Relaxed structures: P4/nmm LaCuOSe(102) on P4/nmm PrOCl(001)

1 cell of LaCuOSe(102) on 3 of PrOCl(001), with [010] along [100]; the film is strained by +2.5% and +0.6% in the plane and −1.1% along its normal. The learned potential PET-MAD placed the film on the substrate, for up to three pairs of terminations. DFT then relaxed up to 6 Å on each side of the interface, with the rest of the substrate held and the rest of the film rigid, and the same atoms of each slab alone.

The interface (18 Cl, 14 Cu, 14 La, 32 O, 18 Pr and 14 Se atoms), relaxed in r2SCAN+rVV10:
110
Lattice="4.0679 0 0 0 12.2037 0 0 0 53.76" pbc="T T F"
Cl 2.034 0.002 6.964
Cl 2.034 4.07 6.964
Cl 2.034 8.137 6.964
Pr 0.004 2.033 8.388
Pr 0.004 6.101 8.388
Pr 0.004 10.168 8.388
O 0.006 0.001 9.617
O 2.038 2.034 9.615
O 0.006 4.069 9.617
O 2.038 6.102 9.615
O 0.006 8.137 9.617
O 2.038 10.17 9.615
Pr 2.035 0.001 10.838
Pr 2.035 4.069 10.838
Pr 2.035 8.137 10.838
Cl 0 2.034 12.212
Cl 0 6.102 12.212
Cl 0 10.17 12.212
Cl 2.034 0 13.96
Cl 2.034 4.068 13.96
Cl 2.034 8.136 13.96
Pr 0 2.034 15.289
Pr 0 6.102 15.289
Pr 0 10.17 15.289
O 0 0 16.488
O 2.034 2.034 16.488
O 0 4.068 16.488
O 2.034 6.102 16.488
O 0 8.136 16.488
O 2.034 10.17 16.488
Pr 2.034 0 17.687
Pr 2.034 4.068 17.687
Pr 2.034 8.136 17.687
Cl 0 2.034 19.016
Cl 0 6.102 19.016
Cl 0 10.17 19.016
Cl 2.034 0 20.763
Cl 2.034 4.068 20.763
Cl 2.034 8.136 20.763
Pr 4.067 10.178 22.035
Pr 4.066 2.045 22.142
Pr 4.067 6.048 22.15
O 2.033 10.167 23.218
O 2.032 2.033 23.336
O 4.067 8.117 23.251
O 4.067 12.195 23.265
O 4.066 4.061 23.422
O 2.032 6.07 23.389
Pr 2.033 8.187 24.423
Pr 2.033 12.153 24.495
Pr 2.031 4.01 24.646
Cl 4.064 1.924 25.73
Cl 0.001 10.15 25.711
Cl 4.062 6.235 26.005
O 2.025 3.808 27.487
Se 2.022 0.188 28.156
La 4.056 2.834 28.466
La 2.023 5.986 28.457
Cu 2.017 9.991 28.451
Se 4.052 8.71 28.825
O 4.057 5.035 29.215
Cu 4.054 11.449 29.256
Cu 2.024 0.376 30.676
O 2.021 6.401 30.741
Se 2.02 2.864 31.152
La 2.021 8.726 31.376
La 4.055 5.515 31.603
Se 4.057 11.467 31.726
Cu 4.053 1.733 32.123
O 4.055 7.801 32.234
Cu 2.023 3.184 33.7
O 2.022 9.253 33.663
Se 2.02 5.666 34.159
La 2.022 11.535 34.281
La 4.054 8.369 34.515
Se 4.055 2.041 34.641
Cu 4.055 4.529 35.099
O 4.056 10.656 35.132
Cu 2.023 5.995 36.635
O 2.022 12.064 36.597
Se 2.02 8.477 37.094
La 2.022 2.142 37.216
La 4.054 11.18 37.45
Se 4.055 4.852 37.575
Cu 4.055 7.34 38.034
O 4.056 1.263 38.067
O 2.022 2.671 39.532
Cu 2.023 8.806 39.57
Se 2.02 11.288 40.029
La 2.022 4.953 40.151
La 4.054 1.787 40.385
Se 4.055 7.663 40.51
O 4.056 4.074 41.002
Cu 4.055 10.151 40.969
O 2.022 5.503 42.46
Cu 2.027 11.659 42.528
Se 2.021 1.903 42.935
La 2.021 7.803 43.018
La 4.053 4.599 43.304
Se 4.059 10.488 43.436
O 4.056 6.925 43.9
Cu 4.06 0.783 43.97
Cu 2.02 2.003 45.41
O 2.022 8.298 45.374
Se 2.016 4.685 46.033
La 2.021 10.59 46.03
La 4.055 7.448 46.134
Cu 4.051 3.368 46.275
Se 4.051 0.957 46.43
O 4.059 9.682 46.774

The strained slab of P4/nmm LaCuOSe(102) alone (14 Cu, 14 La, 14 O and 14 Se atoms), relaxed in r2SCAN+rVV10:
56
Lattice="4.0679 0 0 0 12.2037 0 0 0 32" pbc="T T F"
O 2.014 3.655 6.526
Se 2.015 0.151 6.878
Cu 2.016 9.956 7.067
La 2.015 5.893 7.186
La 4.048 2.737 7.276
Se 4.05 8.631 7.285
O 4.048 5.03 7.932
Cu 4.05 11.369 7.927
Cu 2.019 0.365 9.337
O 2.016 6.387 9.422
Se 2.011 2.845 9.897
La 2.017 8.732 10.011
La 4.049 5.507 10.302
Se 4.052 11.417 10.398
Cu 4.041 1.659 10.797
O 4.051 7.818 10.865
O 2.018 9.246 12.326
Cu 2.019 3.177 12.364
Se 2.017 5.66 12.822
La 2.019 11.528 12.944
La 4.051 8.363 13.178
Se 4.052 2.034 13.304
Cu 4.052 4.523 13.763
O 4.053 10.649 13.796
Cu 2.019 5.988 15.299
O 2.018 12.057 15.261
Se 2.017 8.471 15.757
La 2.019 2.135 15.879
La 4.051 11.174 16.113
Se 4.052 4.845 16.239
O 4.053 1.257 16.731
Cu 4.052 7.334 16.698
O 2.018 2.664 18.196
Cu 2.019 8.799 18.233
Se 2.017 11.282 18.692
La 2.019 4.946 18.814
La 4.051 1.781 19.048
Se 4.052 7.656 19.174
Cu 4.052 10.145 19.633
O 4.053 4.067 19.666
O 2.018 5.496 21.124
Cu 2.024 11.652 21.192
Se 2.018 1.896 21.598
La 2.018 7.796 21.681
La 4.05 4.593 21.968
Se 4.056 10.482 22.1
Cu 4.057 0.777 22.633
O 4.053 6.918 22.564
O 2.019 8.291 24.038
Cu 2.017 1.996 24.073
Se 2.013 4.678 24.696
La 2.018 10.583 24.693
La 4.052 7.441 24.797
Cu 4.048 3.362 24.938
Se 4.047 0.95 25.093
O 4.056 9.676 25.437
